Relaxed structures: amorphous SiO2/HfO2 with an oxide layer of 50% Ba and 50% Gd

Each slab has the added oxide between SiO2 below and HfO2 above. Learned potentials melted, quenched and relaxed it. DFT then relaxed only its middle, for up to 12 steps.

A slab (Ba4Gd4Hf24O106Si24), relaxed in r2SCAN:
162
Lattice="10.5 0 0 0 10.5 0 0 0 29" pbc="T T F"
O 8.869 8.301 5.033
O 10.175 5.834 5.154
O 0.759 0.532 5.291
O 0.396 3.266 5.336
O 6.502 7.397 5.28
O 6.655 10.052 5.283
O 6.299 2.237 5.42
O 8.28 4 5.435
O 0.887 8.255 5.595
Si 10.03 7.358 5.721
Si 7.415 8.677 5.678
Si 9.808 4.388 5.829
O 5.803 4.938 5.832
Si 6.811 3.659 6.026
Si 0.844 1.93 6.141
Si 6.358 0.833 6.264
Si 0.954 9.727 6.276
Si 6.037 6.415 6.476
O 2.39 1.992 6.704
O 2.43 9.941 6.944
O 4.859 0.7 6.98
O 4.779 7.23 7.117
O 7.738 0.859 7.163
O 10.222 1.77 7.341
O 9.678 7.114 7.284
O 7.6 8.695 7.32
O 10.159 9.803 7.298
Si 3.263 0.778 7.415
O 9.866 4.404 7.444
O 6.827 3.411 7.623
O 7.197 6.24 7.634
Si 9.21 0.554 7.81
Si 8.287 7.394 8.052
O 2.878 5.903 8.185
O 4.265 3.652 8.442
Si 3.914 7.117 8.46
O 1.628 3.715 8.699
Si 0.081 4.19 8.85
Si 5.828 3.388 8.864
O 3.092 0.922 9.024
Si 2.988 4.493 8.967
O 3.052 8.346 9.066
O 8.908 0.317 9.393
O 5.858 1.937 9.554
O 0.07 5.596 9.609
O 8.672 7.418 9.608
O 4.888 6.68 9.703
O 9.926 3.023 9.757
O 6.42 4.424 9.969
Si 10.017 6.902 10.394
O 0.76 7.932 10.404
Si 2.3 8.354 10.528
Si 2.771 0.856 10.611
O 3.237 4.826 10.561
Si 8.567 0.138 11.014
O 1.565 1.881 11.047
Si 4.14 6.111 11.04
Si 5.733 1.561 11.121
O 2.334 9.866 11.074
Si 0.016 2.461 11.168
O 6.964 0.565 11.397
O 4.189 1.114 11.397
O 3.15 7.322 11.521
Si 6.408 4.403 11.582
O 9.511 1.323 11.701
O 8.793 9.262 11.715
O 9.683 6.363 11.868
O 5.868 2.927 12.047
O 5.274 5.515 12.056
O 10.433 3.744 12.16
O 7.828 4.625 12.263
Si 9.418 4.947 12.633
Ba 7.489 8.693 13.943
O 9.54 5.166 14.177
Ba 4.107 3.674 14.415
O 5.614 7.015 14.713
O 2.48 5.57 14.935
O 5.62 0.155 15.145
Ba 0.47 0.737 15.436
O 2.819 1.789 15.368
Gd 3.713 7.241 15.548
Ba 7.392 5.446 15.626
Gd 0.474 5.788 15.802
O 8.814 9.989 15.765
Gd 7.434 1.306 15.995
O 6.035 3.196 16.036
O 9.394 7.371 15.955
O 2.776 9.288 15.951
Hf 3.99 0.418 16.143
O 9.156 2.748 16.065
O 1.361 6.997 17.413
Hf 9.08 8.636 17.412
O 4.254 1.874 17.666
O 0.413 4.576 17.712
O 7.358 7.364 17.716
O 0.532 1.869 17.762
O 4.216 4.625 17.799
O 4.185 7.377 17.761
O 0.502 9.601 17.83
O 7.336 9.925 17.844
O 7.532 2.063 17.994
Gd 2.357 3.22 17.998
O 7.634 4.583 17.97
O 4.181 9.866 17.974
Hf 9.358 3.167 18.059
Hf 5.832 3.326 18.152
Hf 2.333 8.584 18.157
Hf 5.835 8.517 18.389
O 9.501 7.103 19.008
Hf 0.665 5.961 19.311
Hf 0.513 0.581 19.373
Hf 4.098 5.919 19.392
Hf 7.731 6.004 19.378
Hf 7.613 0.672 19.485
Hf 4.106 0.769 19.487
O 2.356 1.76 19.583
O 9.361 1.846 19.622
O 2.383 7.153 19.647
O 5.782 1.882 19.676
O 5.858 7.084 19.737
O 2.342 4.622 19.773
O 5.817 4.591 19.833
O 9.398 4.657 19.843
O 2.29 9.796 19.812
O 9.259 9.854 19.812
O 5.85 9.831 19.925
O 0.582 0.492 21.501
O 4.085 0.487 21.5
O 7.59 0.491 21.505
O 0.585 5.743 21.513
O 4.087 5.738 21.51
O 7.593 5.74 21.509
O 0.589 3.215 21.709
O 4.085 3.211 21.698
O 7.59 3.214 21.704
O 0.589 8.463 21.701
O 4.09 8.46 21.695
O 7.593 8.463 21.698
Hf 2.338 4.329 21.996
Hf 5.838 4.329 21.99
Hf 9.339 4.332 21.997
Hf 2.34 9.578 21.98
Hf 5.841 9.578 21.984
Hf 9.341 9.582 21.987
Hf 0.587 1.74 23.091
Hf 4.086 1.74 23.086
Hf 7.588 1.743 23.091
Hf 0.59 6.996 23.096
Hf 4.091 6.994 23.09
Hf 7.592 6.994 23.091
O 2.335 0.447 23.452
O 5.837 0.447 23.457
O 9.337 0.45 23.461
O 2.339 2.889 23.523
O 5.834 2.889 23.514
O 9.337 2.891 23.523
O 2.34 5.701 23.467
O 5.843 5.698 23.461
O 9.339 5.702 23.471
O 2.343 8.143 23.514
O 5.841 8.141 23.512
O 9.341 8.145 23.518

A slab (Ba4Gd4Hf24O106Si24), relaxed in r2SCAN:
162
Lattice="10.5 0 0 0 10.5 0 0 0 29" pbc="T T F"
O 4.819 0.511 5.108
O 2.461 5.691 5.271
O 5.513 8.206 5.26
O 10.147 10.12 5.348
O 2.208 0.648 5.436
O 5.112 5.533 5.448
O 7.657 6.452 5.413
O 1.726 8.403 5.375
O 7.354 10.024 5.375
O 3.628 3.132 5.462
O 10.402 6.494 5.641
Si 5.764 9.775 5.703
Si 3.611 1.467 5.784
Si 3.704 4.766 5.874
Si 6.106 6.777 5.851
Si 1.471 6.856 5.909
Si 1.202 9.896 5.854
Si 8.765 9.824 6.192
Si 8.962 6.721 6.383
O 8.879 8.307 6.788
O 5.441 9.821 7.31
O 8.666 0.412 7.382
O 3.866 1.414 7.385
O 8.414 3.063 7.53
O 3.632 4.993 7.495
O 1.766 6.825 7.518
O 6.324 6.992 7.457
O 1.096 9.805 7.458
O 8.94 5.704 7.663
Si 5.03 0.634 8.201
Si 7.987 1.631 8.179
O 6.371 1.542 8.252
Si 3.048 6.274 8.339
Si 8.961 4.293 8.46
O 4.09 7.516 8.538
O 1.233 1.605 8.638
O 0.04 3.918 8.82
Si 1.08 0.022 8.901
Si 5.675 7.338 8.894
Si 0.949 2.856 9.647
O 4.555 0.59 9.717
O 8.372 1.578 9.747
O 7.971 4.4 9.718
O 6.155 8.659 9.7
O 2.258 9.839 9.773
O 2.665 5.885 9.889
O 6.055 6.082 9.867
O 10.254 10.295 9.861
O 8.64 6.987 10.138
O 2.321 3.438 10.166
Si 7.597 5.872 10.446
Si 9.545 1.014 10.719
Si 3.448 10.424 10.737
O 0.125 2.206 10.904
Ba 5.883 2.896 11.026
Ba 0.44 7.441 10.957
Si 2.663 4.723 11.166
Si 5.827 8.929 11.289
O 4.193 9.145 11.379
O 6.575 10.334 11.673
O 3.01 0.993 11.803
O 4.046 4.347 11.878
O 7.535 5.318 11.977
O 8.934 0.736 12.162
O 1.448 5.101 12.165
O 6.201 7.844 12.354
O 0.462 9.305 12.773
Si 7.48 0.456 12.907
O 9.277 7.185 13.03
Si 8.221 5.958 13.313
O 6.687 1.759 13.354
Gd 1.778 0.459 13.577
O 7.899 9.813 14.046
O 8.986 4.843 14.181
Hf 9.741 8.774 14.203
O 7.065 6.465 14.325
Gd 0.67 4.358 14.431
O 1.24 2.329 14.488
Ba 4.482 3.164 14.543
Gd 5.857 8.258 14.505
O 3.532 10.292 14.778
O 2.704 5.058 15.149
O 0.829 9.691 15.338
O 3.967 7.503 15.505
O 9.618 7.56 15.818
Si 3.059 6.257 16.138
O 5.888 4.408 16.244
Hf 2.773 9.144 16.166
Gd 7.848 5.727 16.252
O 1.783 7.267 16.409
O 6.554 7.759 16.497
O 10.033 4.411 16.603
Ba 0.11 0.979 17.209
O 3.655 5.728 17.566
Hf 0.057 7.646 17.578
O 4.283 9.695 17.593
O 4.048 2.442 17.937
O 1.662 9.428 17.874
O 1.205 3.098 18.144
Hf 5.286 4.197 18.109
Si 0.155 4.373 18.11
O 6.633 2.544 18.175
O 8.961 6.562 18.155
Hf 5.734 8.046 18.237
O 6.743 9.839 18.244
O 0.931 5.829 18.365
O 6.355 5.992 18.372
Hf 5.346 0.878 18.496
O 9.567 9.112 18.481
O 9.309 4.155 19.139
O 9.134 1.093 19.267
O 4.006 7.772 19.37
Hf 2.64 2.646 19.585
Hf 2.679 6.025 19.571
Hf 2.735 9.53 19.586
Hf 8.191 9.845 19.622
Hf 7.987 2.616 19.67
O 3.958 4.384 19.681
Hf 7.884 5.982 19.654
O 4.048 0.665 19.873
O 1.579 0.858 20.02
O 7.056 7.895 19.983
O 6.81 4.299 20.138
O 1.553 7.841 20.103
O 6.732 0.931 20.162
O 1.555 4.335 20.223
O 2.726 2.598 21.729
O 7.979 2.599 21.747
O 2.722 6.097 21.728
O 7.974 6.102 21.746
O 2.728 9.611 21.73
O 7.983 9.608 21.747
O 0.197 2.599 21.933
O 5.453 2.601 21.939
O 0.194 6.098 21.929
O 5.449 6.103 21.933
O 0.2 9.6 21.934
O 5.454 9.604 21.938
Hf 1.314 0.851 22.215
Hf 6.569 0.852 22.232
Hf 1.31 4.349 22.212
Hf 6.564 4.351 22.229
Hf 1.309 7.849 22.211
Hf 6.564 7.852 22.23
Hf 3.974 2.6 23.319
Hf 9.231 2.596 23.329
Hf 3.972 6.1 23.317
Hf 9.228 6.097 23.328
Hf 3.976 9.604 23.317
Hf 9.233 9.599 23.33
O 10.38 0.848 23.75
O 2.683 0.855 23.69
O 7.937 0.851 23.708
O 7.933 4.35 23.703
O 10.376 4.348 23.747
O 2.679 4.352 23.686
O 5.119 4.353 23.747
O 10.376 7.845 23.745
O 2.68 7.853 23.68
O 5.119 7.851 23.748
O 7.934 7.851 23.703
O 5.123 0.851 23.752

A slab (Ba4Gd4Hf24O106Si24), relaxed in r2SCAN:
162
Lattice="10.5 0 0 0 10.5 0 0 0 30" pbc="T T F"
O 3.666 2.724 5.542
O 3.032 5.545 5.466
O 1.016 7.548 5.5
O 10.329 9.98 5.691
O 8.821 7.913 5.767
O 4.324 0.111 5.927
O 6.169 8.656 5.891
O 1.853 0.997 6.074
O 6.963 6.157 6.13
Si 2.386 6.914 6.147
O 3.54 8.05 6.128
O 9.912 2.078 6.187
Si 3.625 4.202 6.232
Si 10.304 8.427 6.169
Si 3.38 1.358 6.394
Si 7.364 7.682 6.434
Si 0.332 0.782 6.509
Si 4.714 9.126 6.472
O 7.902 3.769 6.619
O 5.187 4.408 6.599
O 10.488 4.592 6.911
Si 6.7 4.818 6.976
Si 9.413 3.357 7.054
O 2.556 3.998 7.455
O 1.871 6.428 7.631
O 10.494 8.426 7.799
Si 1.29 4.928 7.867
O 3.558 1.579 8.001
O 7.48 7.823 8.034
O 0.295 0.471 8.113
O 4.841 9.188 8.073
O 9.469 2.91 8.615
O 6.757 5.049 8.588
Si 10.331 9.633 8.888
O 4.723 3.605 9.215
O 8.732 9.752 9.287
Si 4.069 2.147 9.402
O 0.914 4.575 9.382
Si 7.691 8.49 9.454
Si 4.94 9.787 9.575
O 5.078 0.901 9.837
Si 10.196 3.639 9.908
Si 6.114 4.241 9.876
O 6.376 9.19 10.104
O 8.288 7.291 10.331
O 0.503 9.184 10.273
O 2.849 2.366 10.402
O 3.617 9.326 10.387
O 6.947 3.097 10.553
O 9.235 4.701 10.679
O 0.241 2.423 10.86
O 5.805 5.451 10.998
Si 9.032 6.193 11.269
Ba 8.087 1.135 11.455
Si 1.752 2.104 11.572
O 10.481 6.823 11.592
Si 0.349 8.424 11.748
O 1.975 0.494 11.834
Si 2.9 9.672 11.82
Si 6.321 6.19 12.334
O 1.902 8.473 12.273
O 5.952 7.78 12.396
O 7.966 6.079 12.525
O 9.716 9.052 12.678
O 4.174 9.787 12.836
O 1.946 2.957 12.865
Si 5.303 8.828 13.482
O 7.539 1.676 13.744
O 5.607 5.577 13.675
Ba 4.013 3.369 14.102
O 6.568 9.698 14.051
O 4.601 7.89 14.605
Gd 8.81 8.231 14.611
Si 6.702 0.777 14.737
O 5.194 1.274 15.018
Si 5.327 6.481 15.073
O 9.909 6.729 15.523
O 6.808 6.914 15.6
O 9.88 9.619 15.887
O 4.334 5.625 15.975
O 7.371 0.572 16.227
Ba 8.969 4.409 16.31
O 10.321 1.995 16.379
O 3.25 2.916 16.534
Ba 1.122 8.048 16.847
Hf 9.187 0.437 17.184
Gd 5.122 1.664 17.232
Hf 1.598 1.92 17.281
O 6.744 3.308 17.311
O 2.966 0.338 17.639
Gd 6.814 7.579 17.771
Gd 3.447 4.811 17.91
O 4.788 8.283 18.132
O 8.442 9.044 18.109
O 1.442 3.59 18.384
O 0.514 0.721 18.501
O 7.966 5.802 18.453
O 1.781 6.28 18.738
O 5.298 5.754 18.869
O 4.662 3.167 18.996
O 5.122 0.456 19.149
O 8.461 0.856 19.071
Hf 6.587 4.079 19.107
Hf 3.661 9.513 19.095
O 1.635 9.057 19.518
O 8.547 3.834 19.794
Hf 8.471 9.336 20.105
O 7.037 7.743 20.174
O 9.836 7.632 20.256
Hf 1.282 0.623 20.373
O 2.658 2.269 20.406
Hf 1.406 3.849 20.368
Hf 8.645 5.967 20.355
Hf 1.537 7.19 20.424
Hf 4.673 1.737 20.545
Hf 5.265 6.812 20.546
O 3.551 7.794 20.544
O 6.531 2.578 20.604
Hf 8.503 1.988 20.65
O 0.064 2.356 20.711
O 2.968 5.101 20.923
O 10.488 5.237 20.969
O 6.718 5.309 21.006
O 10.071 10.299 21.033
O 3.299 10.498 20.955
O 7.082 10.392 21.062
O 1.508 1.181 22.602
O 5.015 1.183 22.597
O 8.518 1.177 22.606
O 1.505 6.428 22.603
O 5.014 6.428 22.599
O 8.51 6.427 22.602
O 1.509 3.904 22.791
O 5.012 3.907 22.792
O 8.509 3.9 22.792
O 1.513 9.156 22.794
O 5.017 9.158 22.782
O 8.519 9.153 22.794
Hf 3.259 5.024 23.084
Hf 6.763 5.024 23.086
Hf 10.258 5.023 23.084
Hf 3.266 10.275 23.081
Hf 6.769 10.276 23.081
Hf 10.266 10.276 23.092
Hf 1.511 2.439 24.183
Hf 5.013 2.441 24.181
Hf 8.511 2.439 24.187
Hf 1.51 7.69 24.183
Hf 5.013 7.693 24.176
Hf 8.512 7.688 24.184
O 3.267 1.151 24.548
O 3.26 6.404 24.549
O 6.763 1.152 24.55
O 10.266 1.151 24.563
O 3.26 3.592 24.611
O 6.761 3.593 24.616
O 10.259 3.591 24.612
O 6.763 6.402 24.555
O 10.26 6.399 24.555
O 3.266 8.842 24.605
O 6.761 8.843 24.606
O 10.263 8.841 24.619

A slab (Ba4Gd4Hf24O106Si24), relaxed in r2SCAN:
162
Lattice="10.5 0 0 0 10.5 0 0 0 30" pbc="T T F"
O 9.397 2.346 5.471
O 0.727 4.237 5.504
O 8.346 4.826 5.477
O 1.41 1.772 5.94
Si 9.644 3.925 5.872
O 10.32 10.194 5.961
O 3.377 3.662 6.148
O 6.551 6.678 6.084
Si 10.37 1.303 6.256
Si 1.814 3.294 6.351
O 2.364 9.515 6.465
Si 7.235 5.285 6.594
O 6.019 4.172 6.739
O 4.699 8.564 6.689
Si 0.819 9.331 6.916
O 4.219 6.012 7.009
Si 4.443 4.417 7.132
Si 5.361 7.169 7.076
O 0.429 7.787 7.245
O 9.6 4.135 7.459
Si 3.451 9.07 7.593
O 9.992 1.498 7.838
O 1.483 3.366 7.949
O 7.773 5.666 8.104
O 2.749 7.837 8.431
O 0.869 9.965 8.416
Si 0.24 4.218 8.578
Si 1.226 7.245 8.593
O 5.928 7.349 8.604
O 4.053 10.207 8.596
O 4.112 3.984 8.656
O 0.948 5.666 8.689
Si 10.428 0.563 9.091
Si 7 6.307 9.347
O 0.359 7.71 9.904
O 6.158 0.395 10.039
O 9.955 3.998 9.951
O 9.357 10.187 9.971
Si 4.596 4.42 10.149
O 5.999 5.292 10.142
Si 4.648 10.262 10.096
O 0.319 1.685 10.226
O 8.238 6.789 10.338
O 8.135 2.121 10.68
O 4.625 8.812 10.832
Si 9.674 2.698 10.871
O 4.824 3.052 10.92
O 3.755 0.742 11.039
O 3.452 5.152 11.034
Si 9.77 7.185 10.973
Si 7.026 1.071 11.238
Si 9.359 10.009 11.617
O 9.322 8.421 11.924
Si 4.386 1.939 12
O 10.453 6.205 12.057
O 7.812 10.399 12.063
O 2.215 8.863 12.223
Si 3.784 8.555 12.276
O 5.962 1.545 12.396
O 9.79 3.202 12.376
O 10.427 0.283 12.464
Si 3.608 5.462 12.648
O 4.163 7 12.626
Ba 6.848 7.514 12.78
O 7.844 5.174 13.098
O 3.376 2.017 13.215
Gd 1.936 0.246 13.373
O 2.158 5.538 13.388
O 4.529 9.382 13.442
Si 8.996 4.125 13.499
O 4.64 4.598 13.495
Si 0.627 6.101 13.575
O 10.272 4.875 14.249
O 8.295 3.143 14.559
O 0.675 7.372 14.571
Ba 6.29 0.173 14.689
Gd 6.419 4.461 14.929
O 5.914 6.699 14.978
O 0.934 0.169 15.293
O 8.084 8.471 15.257
Ba 3.397 7.001 15.769
Gd 10.143 9.019 15.77
O 6.063 2.543 16.119
Ba 10.283 2.499 16.102
O 4.207 0.628 16.226
O 8.169 0.844 16.412
Hf 6.96 7.37 16.404
O 7.898 5.52 16.647
Gd 3.79 2.797 16.794
O 4.873 4.934 16.79
O 5.575 8.759 16.859
Si 7.154 1.835 17.126
O 1.855 4.074 17.161
Hf 4.594 10.149 17.865
O 0.013 8.969 17.986
O 7.825 2.968 18.083
O 2.908 8.98 18.142
O 6.179 1.077 18.282
O 3.009 1.108 18.435
O 0.08 1.285 18.354
O 10.078 6.385 18.388
O 6.587 6.721 18.444
O 3.104 6.27 18.532
Hf 8.267 5.147 18.587
Hf 4.966 5.311 18.737
Hf 1.359 10.269 18.729
Hf 1.22 5.099 18.751
O 4.264 3.456 18.944
O 9.896 4.028 19.007
O 6.612 4.365 19.661
O 4.96 8.962 19.729
Hf 10.045 7.822 19.824
O 8.328 8.878 19.755
Hf 6.633 2.358 19.917
Hf 3.105 7.782 19.933
Hf 10.262 2.332 19.959
O 1.593 3.591 20.021
Hf 3.112 2.271 20.066
Hf 6.666 7.928 20.09
O 1.338 8.937 20.218
O 1.375 6.443 20.427
O 8.393 6.398 20.419
O 1.401 1.077 20.506
O 4.925 1.408 20.547
O 8.397 1.587 20.458
O 4.831 6.494 20.488
O 3.143 2.437 22.11
O 6.643 2.439 22.111
O 10.137 2.441 22.113
O 3.142 7.689 22.122
O 6.643 7.691 22.124
O 10.135 7.692 22.125
O 3.145 5.164 22.314
O 6.646 5.164 22.316
O 10.145 5.166 22.318
O 3.144 10.41 22.308
O 6.645 10.411 22.311
O 10.144 10.413 22.311
Hf 1.394 1.026 22.594
Hf 4.896 1.025 22.594
Hf 8.394 1.029 22.596
Hf 1.395 6.278 22.608
Hf 4.896 6.277 22.607
Hf 8.394 6.282 22.611
Hf 3.145 3.688 23.697
Hf 6.646 3.688 23.699
Hf 10.145 3.69 23.7
Hf 3.144 8.944 23.703
Hf 6.644 8.943 23.705
Hf 10.143 8.945 23.706
O 1.393 2.396 24.064
O 4.894 2.395 24.066
O 8.393 2.396 24.071
O 1.398 4.836 24.131
O 4.895 4.835 24.129
O 8.396 4.837 24.132
O 1.392 7.649 24.078
O 4.893 7.648 24.079
O 8.392 7.649 24.086
O 1.395 10.091 24.125
O 4.893 10.091 24.125
O 8.395 10.093 24.128

A slab (Ba4Gd4Hf24O106Si24), relaxed in r2SCAN:
162
Lattice="10.5 0 0 0 10.5 0 0 0 30" pbc="T T F"
O 9.19 0.723 5.488
O 6.332 1.3 5.467
O 3.861 0.31 5.63
O 1.359 10.039 5.714
O 3.289 8.157 5.894
O 3.444 5.372 6.047
Si 7.74 1.018 6.241
Si 4.929 1.329 6.321
Si 2.856 9.693 6.276
Si 10.483 0.13 6.359
O 4.402 2.863 6.401
Si 3.821 6.833 6.673
O 5.456 6.79 6.69
O 1.947 3.514 7.046
Si 3.469 4.04 6.996
O 7.414 4.981 6.96
O 7.447 10.14 7.023
O 8.003 7.577 7.056
O 0.426 1.409 7.229
O 7.867 2.301 7.228
O 9.841 3.925 7.194
O 9.927 9.384 7.232
Si 6.879 6.454 7.385
Si 0.567 2.962 7.62
Si 8.284 3.799 7.656
Si 8.409 9.022 7.661
O 5.157 0.792 7.854
O 3.045 9.826 7.907
O 3.082 6.84 8.151
O 3.98 4.497 8.501
O 5.314 8.679 8.675
Si 4.472 10.071 8.68
O 6.716 6.516 9.004
O 0.556 2.949 9.238
O 8.104 3.951 9.248
O 8.279 9.181 9.253
Si 3.419 5.791 9.385
Si 5.764 7.559 9.793
O 4.508 0.001 10.222
O 2.413 1.352 10.17
O 4.499 6.661 10.298
O 2.236 5.345 10.404
Si 1.005 2.066 10.523
Si 7.775 4.138 10.794
Si 7.839 9.39 10.766
O 0.04 0.855 11.037
O 6.606 8.296 11.016
O 7.324 0.402 11.068
Si 3.641 0.999 11.151
O 6.195 4.01 11.151
O 8.531 2.815 11.38
O 8.315 5.497 11.478
O 4.321 2.357 11.681
O 1.332 3.098 11.714
O 9.15 9.204 11.706
Si 1.683 4.673 11.853
Si 7.841 1.559 12.102
O 0.24 5.351 12.218
Si 10.049 10.465 12.331
O 3.259 0.09 12.419
Si 5.496 3.21 12.394
Si 9.22 5.515 12.874
O 6.613 2.122 12.962
O 2.69 5.037 13.012
O 8.922 0.899 13.104
Ba 1.474 7.661 13.148
O 0.559 10.016 13.434
O 9.281 6.936 13.633
O 5.244 4.014 13.728
O 8.588 4.451 13.907
Si 3.611 0.05 14.005
Ba 6.744 7.663 14.114
O 5.247 0.05 14.236
O 3.086 9.139 14.539
O 3.023 1.354 14.77
Gd 3.58 4.744 15.108
O 4.875 6.512 15.233
Gd 7.115 3.281 15.296
O 2.033 6.491 15.514
O 7.278 1.034 15.618
Si 5.963 0.118 15.742
Ba 9.986 0.658 15.802
Ba 10.066 6.176 16.143
Gd 3.549 7.827 16.19
O 6.049 9.06 16.225
O 5.321 3.755 16.544
O 2.225 3.404 16.631
O 9.279 8.922 16.634
Hf 3.12 1.571 16.745
O 8.841 3.659 16.662
O 4.914 0.693 16.861
O 2.143 10.445 17.331
O 3.655 5.215 18.337
O 0.186 5.027 18.435
O 7.231 5.033 18.448
O 0.306 2.501 18.484
O 3.68 2.529 18.533
O 7.084 2.557 18.54
Hf 5.476 3.992 18.531
O 7.362 7.623 18.486
O 0.343 7.692 18.513
O 3.554 8.106 18.494
Hf 9.004 8.832 18.539
Hf 8.901 3.759 18.613
Hf 1.947 3.995 18.642
Gd 5.726 9.11 18.567
Hf 1.743 9.159 18.936
O 7.676 10.29 19.016
O 10.419 10.202 19.156
O 5.278 0.242 19.939
Hf 3.725 6.562 19.995
O 2.184 0.198 20.144
Hf 7.05 1.349 20.06
Hf 0.373 1.392 20.083
O 5.404 5.383 20.13
Hf 0.174 6.382 20.092
Hf 7.223 6.384 20.054
Hf 3.761 1.444 20.197
O 8.966 5.224 20.244
O 1.988 5.414 20.206
O 8.974 2.307 20.414
O 1.97 2.736 20.506
O 5.434 2.716 20.546
O 9.03 7.812 20.513
O 5.475 7.854 20.495
O 1.963 7.934 20.571
O 0.223 1.473 22.183
O 3.72 1.474 22.185
O 7.222 1.474 22.184
O 0.224 6.724 22.187
O 3.721 6.723 22.188
O 7.219 6.725 22.188
O 0.22 3.995 22.376
O 3.721 3.996 22.38
O 7.222 3.996 22.378
O 0.221 9.245 22.378
O 3.724 9.248 22.377
O 7.22 9.245 22.381
Hf 1.97 2.878 22.669
Hf 5.471 2.879 22.669
Hf 8.971 2.878 22.668
Hf 1.972 8.128 22.671
Hf 5.47 8.127 22.674
Hf 8.971 8.128 22.672
Hf 0.222 0.212 23.765
Hf 3.723 0.212 23.766
Hf 7.222 0.211 23.767
Hf 0.222 5.461 23.766
Hf 3.72 5.462 23.769
Hf 7.221 5.462 23.767
O 1.97 1.502 24.141
O 5.472 1.496 24.136
O 8.971 1.498 24.137
O 5.468 6.747 24.143
O 8.971 6.749 24.141
O 1.971 6.752 24.144
O 1.968 4.31 24.195
O 5.472 4.306 24.198
O 8.972 4.308 24.196
O 1.972 9.562 24.194
O 5.47 9.556 24.203
O 8.972 9.558 24.199

A slab (Ba4Gd4Hf24O106Si24), relaxed in r2SCAN:
162
Lattice="10.5 0 0 0 10.5 0 0 0 29" pbc="T T F"
O 3.067 4.83 5.03
O 5.625 4.54 5.15
O 4.667 7.1 5.098
O 2.52 8.545 5.225
O 5.421 1.825 5.41
O 1.335 2.779 5.439
Si 4.436 5.567 5.544
O 4.965 9.688 5.543
O 0.708 10.421 5.482
O 0.04 7.7 5.56
O 9.241 5.176 5.67
Si 4.02 8.399 5.834
O 3.071 0.876 5.931
O 7.597 3.036 5.909
Si 1.106 8.886 5.942
Si 1.522 1.25 6.045
Si 5.995 3.208 6.015
Si 2.011 4.146 6.072
Si 4.64 0.647 6.176
Si 10.241 6.297 6.338
O 1.077 5.396 6.526
Si 8.636 4.002 6.64
O 4.352 5.691 7.165
O 9.753 3.099 7.381
O 2.792 3.655 7.425
O 5.402 3.393 7.539
O 3.855 8.33 7.464
O 1.115 1.322 7.59
O 1.316 8.785 7.569
O 5.012 0.699 7.76
O 7.817 4.798 7.796
O 9.558 6.74 7.757
Si 4.153 4.334 8.024
Si 10.461 2.067 8.398
Si 2.661 8.774 8.486
Si 8.626 5.834 8.726
Ba 7.222 9.406 9.011
O 2.825 10.278 9.021
O 9.558 0.892 9.086
Si 4.306 0.419 9.316
O 0.57 2.914 9.643
O 3.993 4.497 9.557
O 7.499 6.715 9.57
O 2.993 7.646 9.583
O 9.604 5.249 9.856
O 5.222 9.861 10.017
O 4.014 1.753 10.211
Si 9.231 0.519 10.693
O 0.905 7.743 10.79
O 7.705 0.81 10.874
O 9.489 9.394 10.86
Si 4.123 5.005 11.069
O 5.369 6.004 11.06
Si 6.898 6.423 11.125
Si 2.436 7.353 11.063
Si 0.567 2.781 11.254
O 2.751 5.787 11.415
Si 9.396 5.297 11.485
O 10.217 1.427 11.645
Si 3.638 2.22 11.747
O 7.772 5.14 11.659
O 2.036 2.552 11.833
Si 10.283 8.284 11.806
O 7.026 7.808 11.929
O 4.375 3.688 11.96
O 10.325 4.058 11.976
O 9.627 6.771 12.141
O 2.985 8.238 12.256
O 4.18 1.258 12.882
Ba 6.837 1.854 13.086
O 0.177 8.91 13.195
Si 6.44 8.253 13.445
O 5.035 7.435 13.597
O 6.291 9.829 13.694
Si 3.517 7.991 13.785
O 7.825 3.599 14.485
O 3.493 9.424 14.514
O 7.423 7.736 14.619
Ba 0.413 1.005 14.67
O 2.642 7.039 14.751
Hf 3.928 0.899 14.962
O 2.813 2.455 14.961
Gd 9.642 7.938 14.956
O 8.985 10.071 15.284
O 9.49 5.873 15.851
O 5.636 1.148 15.951
Gd 7.029 9.715 15.959
Hf 8.568 4.091 16.12
Ba 2.374 4.65 16.112
O 2.491 0.265 16.315
O 9.911 2.635 16.398
Gd 2.559 8.499 16.59
O 0.302 8.106 16.867
O 4.654 8.416 17.37
O 7.866 8.17 17.535
O 7.588 2.871 17.634
O 4.337 5.393 17.67
O 7.887 5.395 17.746
O 7.677 0.342 17.892
O 0.534 0.388 17.922
O 0.681 5.601 17.904
Gd 6.024 6.779 17.889
Hf 9.577 6.765 17.921
O 4.31 0.312 18.122
Hf 2.498 1.313 18.082
Hf 9.368 1.583 18.089
O 4.046 2.728 18.102
Hf 5.877 1.621 18.205
O 1.447 2.966 18.299
O 2.427 8.586 18.91
Hf 4.33 4.341 19.323
Hf 4.382 9.287 19.329
O 9.465 3.045 19.418
Hf 7.716 4.173 19.398
Hf 0.689 4.377 19.417
O 9.618 8.253 19.403
Hf 7.792 9.359 19.367
Hf 0.689 9.511 19.403
O 6.031 3.022 19.624
O 6.09 8.239 19.585
O 6.067 0.268 19.84
O 6.025 5.511 19.813
O 9.415 5.572 19.827
O 9.406 0.283 19.856
O 2.346 0.443 19.884
O 2.53 5.155 19.906
O 0.739 4.337 21.496
O 4.236 4.335 21.497
O 7.736 4.336 21.496
O 0.738 9.587 21.494
O 4.236 9.585 21.495
O 7.738 9.586 21.493
O 0.739 1.614 21.689
O 4.239 1.613 21.69
O 7.737 1.613 21.688
O 0.739 6.863 21.69
O 4.238 6.861 21.692
O 7.739 6.862 21.689
Hf 2.488 0.5 21.979
Hf 5.987 0.5 21.978
Hf 9.488 0.5 21.977
Hf 2.487 5.749 21.981
Hf 5.988 5.749 21.981
Hf 9.489 5.749 21.98
Hf 0.739 3.085 23.079
Hf 4.238 3.084 23.08
Hf 7.738 3.084 23.079
Hf 0.738 8.336 23.079
Hf 4.239 8.335 23.08
Hf 7.739 8.335 23.076
O 9.486 9.629 23.45
O 2.489 1.938 23.503
O 5.988 1.939 23.503
O 9.488 1.938 23.502
O 2.485 4.38 23.456
O 5.988 4.381 23.455
O 9.488 4.378 23.452
O 2.488 7.188 23.505
O 5.99 7.19 23.503
O 9.488 7.188 23.504
O 2.486 9.63 23.453
O 5.989 9.63 23.452
